Relaxed surfaces of CaGd5Sm2N8 (I4/mmm)

Miller indices refer to the conventional cell with roughly a = 7.0 Å, c = 10.0 Å. A slab's termination, or an adsorbate's site, needn't be the most stable one. Unless it was free, the lattice is the bulk crystal's, which may come from another functional.

A (110) slab (3 Ca, 15 Gd, 24 N and 6 Sm atoms, net moment 102 μB), relaxed in r2SCAN with the first 16 atoms held:
48
Lattice="7.0552 0 0 0.006 7.0552 0 0 0 27.9879" pbc="T T F"
N 3.531 3.528 12.721
N 0 0 12.822
N 3.528 0 12.772
Sm 1.765 1.764 12.772
Gd 5.293 1.764 12.772
N 0.003 3.528 12.772
Gd 1.768 5.291 12.772
Sm 5.296 5.291 12.772
Gd 0 0 15.267
Gd 3.528 0 15.267
N 1.73 1.728 15.267
N 5.326 1.731 15.267
Gd 0.003 3.528 15.267
Ca 3.531 3.528 15.267
N 1.735 5.325 15.267
N 5.332 5.327 15.267
N 0 0 7.825
Sm 1.76 1.758 7.821
Sm 5.302 5.297 7.821
N 3.528 0 7.939
Gd 5.306 1.75 7.878
N 0.003 3.528 7.939
N 3.531 3.528 7.877
Gd 1.755 5.305 7.878
N 1.8 1.799 10.209
N 5.262 1.795 10.233
N 1.799 5.26 10.233
N 5.261 5.257 10.209
Ca 0 0 10.285
Gd 3.528 0 10.277
Gd 0.003 3.528 10.277
Gd 3.531 3.528 10.277
N 0 0 17.718
N 3.528 0 17.835
Sm 1.762 1.761 17.768
Gd 5.295 1.762 17.769
N 0.003 3.528 17.835
Gd 1.766 5.294 17.769
Sm 5.299 5.295 17.768
N 3.531 3.528 17.863
N 5.25 1.807 20.117
N 1.812 5.248 20.117
Gd 3.528 0 20.215
N 1.813 1.811 20.182
Gd 0.003 3.528 20.215
Gd 3.531 3.528 20.222
N 5.249 5.244 20.182
Ca 0 0 20.258

A (001) slab (3 Ca, 15 Gd, 24 N and 6 Sm atoms, net moment 102 μB), relaxed in r2SCAN with the first 16 atoms held:
48
Lattice="7.0582 0 0 0 7.0582 0 0 0 27.9737" pbc="T T F"
N 3.529 3.529 12.717
N 0 0 12.811
N 3.529 0 12.764
Gd 1.765 1.765 12.764
Gd 5.294 1.765 12.764
N 0 3.529 12.764
Gd 1.765 5.294 12.764
Gd 5.294 5.294 12.764
Gd 0 0 15.257
Sm 3.529 0 15.257
N 1.729 1.729 15.257
N 5.329 1.729 15.257
Sm 0 3.529 15.257
Ca 3.529 3.529 15.257
N 1.729 5.329 15.257
N 5.329 5.329 15.257
N 0 0 7.827
Gd 1.754 1.754 7.843
Gd 5.304 1.754 7.843
Gd 1.754 5.304 7.843
Gd 5.304 5.304 7.843
N 3.529 0 7.876
N 0 3.529 7.876
N 3.529 3.529 7.877
N 1.798 1.798 10.208
N 5.26 1.798 10.208
N 1.798 5.26 10.208
N 5.26 5.26 10.208
Ca 0 0 10.275
Sm 3.529 0 10.269
Sm 0 3.529 10.269
Gd 3.529 3.529 10.266
N 0 0 17.699
N 3.529 0 17.824
Gd 1.762 1.762 17.759
Gd 5.296 1.762 17.759
N 0 3.529 17.824
N 3.529 3.529 17.834
Gd 1.762 5.296 17.759
Gd 5.296 5.296 17.759
N 1.809 1.809 20.107
N 5.25 1.809 20.107
N 1.809 5.25 20.107
N 5.25 5.25 20.107
Ca 0 0 20.215
Sm 3.529 0 20.227
Sm 0 3.529 20.227
Gd 3.529 3.529 20.184
